Relaxed surfaces of IrSc5Te6Bi6O36 (P321)

Miller indices refer to the conventional cell with roughly a = 9.2 Å, c = 9.7 Å. A slab's termination, or an adsorbate's site, needn't be the most stable one. Unless it was free, the lattice is the bulk crystal's, which may come from another functional.

A (01-12) slab (18 Bi, 3 Ir, 108 O, 15 Sc and 18 Te atoms), relaxed in r2SCAN:
162
Lattice="9.2618 0 0 0 18.7988 0 0 0 27.4187" pbc="T T F"
O 7.524 9.998 7.07
O 5.86 1.856 7.51
O 3.002 1.581 7.606
Bi 2.98 3.599 7.684
O 0.236 1.869 7.814
O 4.916 11.028 7.781
O 1.364 11.088 7.772
Te 4.85 0.259 7.851
O 4.927 8.231 8.241
Sc 0.09 9.601 8.213
Sc 1.442 0.205 8.289
Te 6.207 9.537 8.288
O 6.258 17.885 8.387
O 0.084 17.679 8.535
O 1.321 8.151 8.633
O 3.055 17.773 8.695
O 3.109 13.057 8.92
O 7.886 3.828 9.038
O 0.425 13.485 9.038
O 1.399 3.932 9.115
O 4.657 4.029 9.054
Bi 7.757 6.181 9.094
O 7.616 8.468 9.09
O 5.901 13.331 9.112
Bi 2.972 15.711 9.067
Sc 6.201 2.512 9.335
Ir 4.6 11.859 9.431
Te 1.532 12.024 9.384
Te 9.259 2.55 9.52
O 4.748 1.001 9.696
O 6.099 10.567 9.925
Bi 7.774 17.793 9.873
O 7.821 1.392 10.017
Bi 2.894 8.294 9.975
O 0.163 10.74 9.973
O 1.369 1.277 10.078
O 3.081 10.824 10.053
O 7.512 15.318 10.239
O 3.196 5.967 10.288
O 6.042 6.146 10.389
O 4.709 15.582 10.418
O 0.014 6.239 10.592
O 1.443 15.765 10.627
Te 6.098 14.183 10.799
Sc 9.201 14.236 10.831
Te 4.641 4.8 10.875
Sc 1.585 4.773 11.038
O 5.982 3.516 11.229
O 4.669 12.886 11.241
O 0.082 3.371 11.299
O 1.479 12.762 11.272
Bi 3.248 1.131 11.447
O 3.231 3.612 11.394
O 7.555 13.006 11.384
Bi 7.75 10.733 11.62
O 1.352 8.372 11.829
O 3.005 17.652 11.785
O 7.834 8.253 11.854
O 4.771 8.59 11.996
O 0.265 17.938 11.964
O 6.001 18.004 11.995
Sc 6.141 7.121 12.36
Te 9.253 7.112 12.371
Te 1.545 16.535 12.426
Sc 4.661 16.493 12.371
O 4.755 5.608 12.577
O 6.01 14.925 12.568
O 1.319 5.796 12.787
O 0.138 15.235 12.778
O 7.84 5.906 12.91
Bi 3.024 12.878 12.856
O 2.935 15.342 12.938
Bi 7.734 3.566 13.013
O 3.202 10.562 13.139
O 7.726 1.157 13.223
O 4.914 1.381 13.185
O 5.977 10.752 13.213
O 1.46 1.378 13.273
O 0.156 10.893 13.314
Ir 0.001 0 13.709
Te 6.165 0 13.709
Sc 1.591 9.399 13.709
Te 4.666 9.399 13.709
O 0.156 7.906 14.105
O 1.46 17.421 14.146
O 5.977 8.047 14.205
O 4.914 17.418 14.234
O 7.726 17.642 14.195
O 3.202 8.237 14.28
Bi 7.734 15.233 14.406
O 2.935 3.457 14.48
O 7.84 12.892 14.509
O 0.138 3.564 14.64
Bi 3.024 5.921 14.563
O 1.319 13.003 14.632
O 4.755 13.191 14.842
O 6.01 3.874 14.85
Te 1.545 2.264 14.993
Sc 4.661 2.306 15.048
Te 9.253 11.687 15.048
Sc 6.141 11.678 15.059
O 6.001 0.795 15.424
O 4.771 10.209 15.423
O 0.265 0.861 15.455
O 3.005 1.147 15.634
O 1.352 10.427 15.59
O 7.834 10.546 15.565
Bi 7.75 8.065 15.798
O 7.555 5.793 16.035
O 3.231 15.187 16.024
Bi 3.248 17.668 15.972
O 1.479 6.037 16.147
O 0.082 15.428 16.12
O 4.669 5.912 16.178
O 5.982 15.283 16.189
Sc 1.585 14.026 16.381
Te 4.641 13.999 16.544
Te 6.098 4.616 16.619
Sc 9.201 4.562 16.588
O 1.443 3.034 16.791
O 0.014 12.56 16.827
O 4.709 3.217 17.001
O 6.042 12.652 17.03
O 3.196 12.832 17.131
O 7.512 3.481 17.18
O 1.369 17.521 17.341
O 3.081 7.975 17.365
O 0.163 8.059 17.445
Bi 2.894 10.504 17.444
O 7.821 17.407 17.402
Bi 7.774 1.005 17.545
O 6.099 8.232 17.493
O 4.748 17.798 17.722
Te 9.259 16.249 17.899
Te 1.532 6.775 18.034
Ir 4.6 6.94 17.988
Sc 6.201 16.287 18.084
O 5.901 5.467 18.306
O 7.616 10.331 18.329
Bi 7.757 12.618 18.325
O 1.399 14.867 18.303
Bi 2.972 3.088 18.352
O 0.425 5.314 18.381
O 4.657 14.77 18.365
O 7.886 14.97 18.381
O 3.109 5.742 18.499
O 3.055 1.026 18.724
O 1.321 10.648 18.786
O 0.084 1.12 18.883
O 6.258 0.914 19.031
Te 6.207 9.262 19.13
Sc 1.442 18.594 19.13
Sc 0.09 9.198 19.206
O 4.927 10.568 19.178
O 1.364 7.711 19.647
O 4.916 7.771 19.637
O 0.236 16.93 19.604
Te 4.85 18.54 19.568
Bi 2.98 15.2 19.735
O 3.002 17.218 19.813
O 5.86 16.943 19.909
O 7.524 8.801 20.349

A (01-12) slab (18 Bi, 3 Ir, 108 O, 15 Sc and 18 Te atoms), relaxed in r2SCAN with the first 61 atoms held:
162
Lattice="9.2618 0 0 0 18.7988 0 0 0 27.3047" pbc="T T F"
O 5.971 8.084 11.407
O 4.883 17.472 11.396
O 7.684 17.608 11.417
O 3.197 8.223 11.491
Bi 3.061 5.848 11.649
Bi 7.74 15.225 11.632
O 2.967 3.414 11.77
O 0.208 3.614 11.845
O 7.836 12.862 11.798
O 1.341 12.987 11.874
O 6.043 3.786 11.998
O 4.732 13.157 11.982
Te 1.532 2.264 12.329
Te 0 11.676 12.347
Sc 6.178 11.685 12.342
Sc 4.631 2.268 12.362
O 6.08 0.78 12.73
O 0.122 0.961 12.732
O 4.724 10.203 12.701
O 1.335 10.364 12.794
O 2.973 1.088 12.919
O 7.826 10.513 12.885
Bi 7.723 8.097 13.023
Bi 3.092 17.546 13.05
O 7.604 5.757 13.154
O 3.195 15.131 13.188
O 4.752 5.883 13.34
O 1.45 6.065 13.342
O 5.966 15.28 13.279
O 0.094 15.44 13.371
Sc 0 4.577 13.711
Te 6.162 4.581 13.744
Sc 1.547 13.958 13.731
Te 4.631 13.967 13.726
O 1.412 3.058 14.075
O 0.101 12.486 14.09
O 4.839 3.231 14.227
O 5.972 12.656 14.199
O 7.598 3.43 14.302
O 3.205 12.781 14.275
Bi 7.692 0.997 14.424
Bi 3.109 10.418 14.441
O 7.828 17.421 14.581
O 3.053 8.036 14.656
O 0.252 8.172 14.677
O 1.34 17.559 14.666
O 6.087 8.216 14.765
O 4.715 17.724 14.768
Te 1.568 6.845 15.127
Ir 4.631 6.845 15.127
Te 0 16.244 15.127
Sc 6.168 16.244 15.127
O 6.087 5.474 15.489
O 4.715 14.764 15.486
O 0.252 5.518 15.578
O 3.053 5.653 15.599
O 1.34 14.929 15.588
O 7.828 15.067 15.673
Bi 3.109 3.271 15.813
Bi 7.692 12.693 15.831
O 7.598 10.259 15.952
O 3.172 6.042 7.629
O 5.76 6.35 7.647
O 7.959 15.372 7.574
O 5.45 16.194 7.566
Bi 7.426 17.348 7.625
O 0.353 6.371 7.71
Bi 3.192 8.154 7.731
Te 6.104 14.236 7.882
O 1.401 15.745 7.856
O 6.02 3.608 8.241
Sc 1.436 4.704 8.223
Te 4.725 4.893 8.25
O 3.273 3.657 8.294
O 4.485 13.349 8.37
Sc 0.17 14.106 8.387
O 1.479 12.728 8.59
O 0.199 3.346 8.687
O 7.701 12.914 8.661
O 7.929 8.273 8.933
O 1.535 8.448 9.013
O 2.988 17.803 8.989
Bi 3.101 1.146 9.115
Bi 7.745 10.838 9.055
O 0.023 17.832 9.126
O 4.733 8.524 9.168
O 6.064 18.087 9.189
Te 0.091 7.088 9.423
Sc 6.314 7.103 9.51
Te 1.512 16.532 9.521
Sc 4.696 16.456 9.491
O 6.171 15.002 9.703
O 4.791 5.604 9.978
O 1.436 5.79 9.971
O 7.93 5.904 9.968
Bi 3.037 13.026 9.975
Bi 7.904 3.538 10.091
O 2.998 15.446 10.079
O 0.24 15.182 10.151
O 3.254 10.486 10.281
O 7.648 1.178 10.45
O 6.024 10.704 10.425
O 1.489 1.337 10.543
O 4.78 1.296 10.464
O 0.014 10.826 10.55
Ir 9.238 18.787 10.92
Sc 1.577 9.412 10.983
Te 4.634 9.386 10.986
Te 6.203 18.788 10.999
O 0.194 7.906 11.151
O 1.448 17.461 11.248
O 3.225 0.919 16
O 5.999 1.103 15.981
O 4.839 10.432 16.03
O 0.07 1.144 16.098
O 1.536 10.67 16.129
Te 6.186 9.11 16.546
Sc 1.618 18.532 16.582
Te 4.696 18.602 16.554
Sc 0.018 9.134 16.658
O 1.551 7.655 16.908
O 4.731 7.757 16.89
O 0.056 17.049 16.894
O 6.161 17.271 16.943
O 3.329 17.324 17.038
O 7.64 7.927 17.065
Bi 3.221 14.907 17.248
O 7.875 3.144 17.337
O 3.141 12.579 17.325
Bi 7.937 5.533 17.415
O 0.225 12.838 17.442
O 1.442 3.141 17.478
O 4.601 3.551 17.476
O 6.321 12.813 17.628
Te 0.002 1.912 17.919
Te 1.724 11.362 17.937
Sc 6.137 2.145 18.042
Sc 4.773 11.338 18.114
O 4.885 0.543 18.249
O 2.891 5.425 18.316
O 5.973 9.75 18.28
O 0.342 10.169 18.34
O 1.066 0.407 18.354
O 7.702 0.793 18.36
Bi 7.786 17.409 18.375
Bi 3.28 7.538 18.463
O 3.089 10.255 18.565
O 7.841 14.911 18.565
O 4.944 15.1 18.603
O 0.112 5.682 18.841
Ir 0.069 13.719 19.065
O 1.159 15.104 19.128
Te 4.436 4.494 19.153
Sc 1.329 4.234 19.285
O 5.145 6.196 19.283
Te 6.155 13.83 19.254
O 1.515 12.491 19.503
O 0.092 2.696 19.611
O 5.9 3.451 19.626
O 4.996 12.467 19.812
O 8.207 13.042 20.223
O 3.151 3.872 20.317

A (10-12) slab (18 Bi, 3 Ir, 108 O, 15 Sc and 18 Te atoms), relaxed in r2SCAN with the first 74 atoms held:
162
Lattice="9.2618 0 0 0 18.7988 0 0 0 30.0012" pbc="T T F"
Bi 3.092 8.919 12.219
Bi 7.723 18.364 12.187
O 0.084 1.176 12.812
O 3.205 5.326 12.804
O 7.598 14.771 12.773
O 5.971 1.009 12.913
Te 0 3.106 12.907
Sc 6.178 3.106 12.897
O 5.972 5.201 12.88
O 4.883 10.424 12.907
O 1.456 10.523 12.908
Te 1.532 12.483 12.91
Sc 4.631 12.514 12.922
O 4.839 14.614 12.917
O 3.197 0.871 12.997
O 0.101 5.027 12.982
O 7.684 10.343 13.018
O 1.412 14.4 13.001
Bi 7.692 6.669 13.593
Bi 3.109 16.043 13.604
O 7.826 3.053 14.188
O 6.08 8.275 14.173
O 2.973 12.471 14.226
O 4.724 17.689 14.207
Sc 1.538 0.82 14.293
Te 4.631 0.82 14.293
O 1.335 2.904 14.279
O 0.122 8.191 14.333
Ir 0 10.219 14.293
Te 6.199 10.219 14.293
O 0.122 12.248 14.253
O 1.335 17.534 14.308
O 4.724 2.749 14.38
O 2.973 7.967 14.361
O 6.08 12.163 14.414
O 7.826 17.385 14.399
Bi 3.109 4.395 14.982
Bi 7.692 13.769 14.994
O 3.197 0.768 15.589
O 1.412 6.039 15.586
O 7.684 10.095 15.569
O 0.101 15.412 15.604
O 5.971 0.63 15.674
O 4.839 5.824 15.67
Sc 4.631 7.924 15.665
Te 1.532 7.955 15.676
O 1.456 9.915 15.678
O 4.883 10.014 15.68
O 5.972 15.237 15.707
Te 0 17.332 15.68
Sc 6.178 17.332 15.69
O 0.084 0.463 15.774
O 7.598 5.667 15.813
O 3.205 15.113 15.783
Bi 7.723 2.074 16.4
Bi 3.092 11.519 16.368
O 2.967 7.927 16.955
O 4.715 13.13 16.994
O 7.836 17.28 16.986
O 0.252 3.579 17.089
O 6.087 3.678 17.09
Te 6.162 5.638 17.092
Sc 0 5.67 17.104
O 0.208 7.769 17.098
O 1.34 12.964 17.094
Sc 1.547 15.06 17.078
Te 4.631 15.06 17.089
O 1.341 17.155 17.062
O 3.053 3.498 17.2
O 6.043 7.555 17.182
O 7.828 12.825 17.179
O 4.732 16.981 17.164
Bi 7.74 9.199 17.786
Bi 3.061 18.624 17.774
O 7.641 0.531 7.479
O 5.857 17.409 8.641
O 0.489 17.501 8.579
Sc 0.058 0.67 8.693
Te 6.361 0.482 8.809
O 0.119 2.623 8.896
O 3.18 17.164 8.914
O 6.091 2.344 8.989
O 7.799 7.689 8.955
Bi 7.791 3.81 9.4
O 0.21 5.877 9.958
O 1.393 15.217 9.953
O 7.757 0.401 10.094
O 5.945 5.672 10.15
O 4.838 15.203 10.139
Te 1.493 17.062 10.071
Ir 4.567 17.097 10.091
O 1.623 0.288 10.217
O 3.194 5.257 10.235
Sc 6.16 7.815 10.164
O 0.158 9.537 10.211
O 7.574 14.712 10.218
Te 9.126 7.721 10.27
O 4.894 0.094 10.388
O 6.068 9.727 10.373
Bi 7.558 11.108 10.802
Bi 3.025 1.821 10.948
Sc 0.015 14.685 11.319
Sc 1.605 5.381 11.416
Te 4.625 5.369 11.448
O 6.01 12.851 11.413
O 3.039 16.957 11.407
O 4.763 3.429 11.479
O 1.376 7.497 11.515
Te 6.202 14.788 11.473
O 6.11 16.775 11.522
O 0.194 16.966 11.481
O 1.4 3.239 11.57
O 7.848 3.152 11.562
O 4.586 7.344 11.553
O 7.751 7.609 11.575
O 0.196 12.637 11.554
O 2.987 12.353 11.736
O 1.511 1.388 18.351
O 4.586 1.419 18.445
O 4.714 5.346 18.377
O 7.592 5.633 18.446
Te 0.018 12.785 18.444
Sc 6.175 12.81 18.404
O 7.537 1.161 18.506
Te 1.568 3.377 18.526
Ir 4.583 3.379 18.458
O 0.097 10.888 18.476
O 5.844 14.847 18.526
O 3.146 14.963 18.46
O 1.424 5.374 18.574
O 3.162 10.659 18.625
O 5.915 10.763 18.59
O 0.18 14.67 18.623
Bi 2.888 7.058 19.074
Bi 7.855 16.698 19.154
O 3.057 3.328 19.729
O 0.146 17.906 19.75
O 6.155 17.956 19.734
Sc 9.172 1.053 19.788
O 5.909 3.126 19.817
O 1.468 8.431 19.828
O 7.832 12.77 19.818
Te 6.186 1.069 19.894
O 0.287 3.119 19.866
O 4.592 8.666 19.944
Te 4.548 10.558 19.928
O 1.411 12.643 19.867
O 7.911 8.362 20.028
Sc 1.516 10.406 20.02
O 4.726 12.597 19.974
Bi 3.073 13.864 20.291
Bi 7.492 4.845 20.549
O 5.98 6.183 20.977
O 7.624 1.227 21.113
Sc 6.199 8.062 21.146
O 3.191 10.782 21.207
O 9.085 6.152 21.261
O 6.002 10.409 21.258
O 9.256 10.518 21.404
Te 9.116 8.006 21.561
Bi 7.655 11.688 21.695
O 7.542 8.232 22.623

A (01-11) slab (12 Bi, 2 Ir, 72 O, 10 Sc and 12 Te atoms), relaxed in r2SCAN with the first 39 atoms held:
108
Lattice="9.2618 0 0 -4.6309 12.6645 0 0 0 26.9229" pbc="T T F"
O 3.195 4.203 11.179
O 0.101 6.997 11.201
Bi 3.109 9.065 11.553
O 7.684 1.28 12.033
O -3.174 11.251 11.974
Ir 0 0 12.085
Te 6.199 0 12.085
O 4.883 1.401 12.098
O 0.252 11.263 12.072
O 3.053 11.384 12.137
O 1.456 1.413 12.196
Bi 7.74 3.6 12.617
O 4.732 5.667 12.969
O -1.436 8.462 12.99
O 1.341 5.792 13.127
Te 0 7.186 13.114
Sc 6.178 7.176 13.115
O 1.335 8.572 13.125
O -1.426 5.885 13.241
O 4.724 8.693 13.266
Bi -1.539 10.787 13.657
O 6.08 0.147 14.027
O 2.967 2.951 13.991
O 0.122 0.317 14.089
Te 1.532 1.68 14.138
O 0.208 3.114 14.127
Sc 4.631 1.673 14.171
O 2.973 0.376 14.306
O 6.043 3.227 14.328
Bi 3.061 5.288 14.68
O 0.084 7.356 15.038
O 3.197 10.163 15.062
O 5.971 7.479 15.19
Sc 1.538 8.872 15.188
Te 4.631 8.872 15.188
O -3.291 10.266 15.187
O 3.197 7.581 15.315
O 0.084 10.388 15.338
Bi 3.061 12.457 15.697
O 0.792 7.831 7.15
O 3.05 10.22 7.347
Bi 3.103 5.935 7.753
O 5.93 7.65 7.815
O 0.389 10.609 7.942
Te 1.62 9.203 7.991
Sc 4.809 9.193 8.027
O -3.415 10.932 8.149
O 3.147 7.921 8.389
O 7.408 5.016 8.567
Bi 7.781 0.152 8.705
O 4.603 2.372 8.743
Te 0.088 3.638 8.74
O 1.415 2.31 8.88
O 1.526 5.338 8.944
O 7.749 2.273 8.984
Sc 6.072 3.561 9.087
O 4.611 5.287 9.123
Bi -1.858 7.054 9.148
O -1.64 12.286 9.813
O 1.507 9.404 9.882
Sc -0.044 10.929 9.918
Te -3.068 10.999 9.989
O 4.795 9.615 10.075
O -1.688 9.725 10.126
O -4.538 12.421 10.111
O 1.549 12.49 10.098
Bi 3.153 1.944 10.204
O 0.007 4.006 10.629
Sc 1.472 5.486 11.005
O 3.187 6.784 10.985
O 5.972 6.819 10.978
O 5.935 4.078 11.051
Te 4.589 5.469 11.074
O 1.392 1.793 16.018
O -1.562 4.644 16.034
Te 6.27 3.327 16.245
O 4.859 2.053 16.257
Sc 0.114 3.316 16.328
O 4.853 4.911 16.289
O 7.656 2.058 16.434
O 1.663 4.841 16.454
Bi -1.413 6.901 16.683
O 4.679 9.048 17.146
O 1.514 9.19 17.229
O 1.381 12.011 17.22
O -1.326 9.246 17.348
Sc -3.003 10.502 17.32
Te 0.072 10.579 17.314
O -1.401 11.853 17.26
O 4.765 12.079 17.325
O 6.092 3.792 18.105
Ir 4.679 5.16 18.117
O 3.201 6.461 18.09
O 0.223 6.606 18.09
Bi 3.138 1.29 18.156
O 0.345 3.663 18.307
Te 1.444 5.201 18.351
Bi 3.113 8.817 18.635
O 5.773 6.386 18.727
O 3.527 4.05 18.881
O 0.352 10.651 19.152
Te 4.671 12.168 19.206
O -3.515 10.617 19.292
Sc 1.488 12.384 19.301
O 4.663 0.942 19.447
O 3.157 10.901 19.377
O 1.467 0.65 19.532
O 7.947 0.702 19.628

A (10-11) slab (12 Bi, 2 Ir, 72 O, 10 Sc and 12 Te atoms), relaxed in r2SCAN with the first 47 atoms held:
108
Lattice="9.2618 0 0 4.6309 12.6645 0 0 0 28.7204" pbc="T T F"
Te 1.568 2.504 11.794
Ir 4.631 2.504 11.794
O 12.467 10.058 12.004
O 5.972 9.965 12.117
O 1.45 0.63 12.322
O 9.363 9.835 12.271
Bi 7.692 11.587 12.305
O 4.752 0.603 12.501
O 7.604 0.401 12.601
Sc 6.178 7.993 12.824
Te 9.262 7.997 12.834
O 3.053 2.808 13.039
O 6.087 2.675 13.201
O 9.513 2.769 13.17
Bi 7.723 4.417 13.323
O 9.346 6.144 13.382
O 5.971 6.02 13.532
O 3.197 5.917 13.657
Te 6.162 0.824 13.847
Sc 9.262 0.791 13.846
O 7.826 8.37 14.06
O 10.597 8.26 14.196
O 4.724 8.146 14.342
Bi 12.371 9.899 14.367
O 10.674 11.65 14.395
O 4.839 11.475 14.544
O 7.598 11.374 14.732
Te 4.631 6.297 14.898
Sc 10.799 6.297 14.898
O 7.598 1.22 15.063
O 4.839 1.118 15.251
O 1.412 0.944 15.401
Bi 3.109 2.695 15.428
O 4.724 4.447 15.453
O 10.597 4.334 15.6
O 7.826 4.223 15.735
Te 6.162 11.769 15.948
Sc 9.262 11.803 15.949
O 3.197 6.676 16.138
O 5.971 6.573 16.263
O 9.346 6.449 16.413
Bi 7.723 8.176 16.472
O 9.513 9.825 16.625
O 6.087 9.918 16.594
O 12.315 9.785 16.757
Sc 6.178 4.6 16.971
Te 9.262 4.596 16.961
O 7.639 11.17 7.473
O 7.661 3.577 8.593
Te 9.219 11.479 8.596
Sc 6.277 11.251 8.86
O 9.474 9.676 9.045
O 6.224 6.015 9.194
O 9.413 6.083 9.186
Bi 7.879 7.441 9.307
O 5.976 9.412 9.426
O 12.453 9.179 9.586
Te 6.25 4.182 9.701
Sc 9.224 4.25 9.762
O 7.872 11.824 9.963
O 4.628 11.522 10.119
O 10.687 11.719 10.211
Bi 7.638 0.505 10.414
O 5.977 2.214 10.439
O 9.572 2.245 10.397
O 3.055 2.207 10.59
Te 4.589 9.615 10.749
Sc 10.822 9.711 10.669
O 7.596 4.521 11.028
O 4.682 4.314 11.135
O 10.711 4.413 11.299
Bi 2.997 6.086 11.433
O 4.743 7.794 11.368
O 7.842 7.575 11.543
O 10.619 7.7 11.489
O 4.759 11.932 17.249
O 7.594 12.154 17.184
O 5.933 2.61 17.402
O 10.713 11.958 17.413
Bi 7.548 1.247 17.484
O 9.279 2.764 17.506
O 3.221 2.627 17.649
Ir 4.555 10.093 18.033
Te 10.787 10.105 18.025
O 10.675 4.86 18.23
O 7.849 5.027 18.196
O 4.679 4.819 18.31
O 4.899 8.332 18.338
Bi 3.035 6.261 18.509
O 10.862 8.253 18.567
O 7.617 7.931 18.727
Te 4.594 2.916 19.032
O 12.445 10.578 19.131
Sc 1.437 2.829 19.279
O 4.628 1.054 19.383
O 9.62 10.316 19.447
O 1.456 0.893 19.475
O 5.893 10.277 19.519
Bi 7.664 12.319 19.498
O 6.126 3.25 19.993
Te 6.265 8.449 19.98
O 3.194 3.458 20.139
Sc 9.304 8.202 20.054
O 9.239 3.352 20.444
Bi 7.945 4.858 20.496
O 9.485 6.403 20.482
O 5.224 7.147 20.67
O 7.613 8.796 21.184
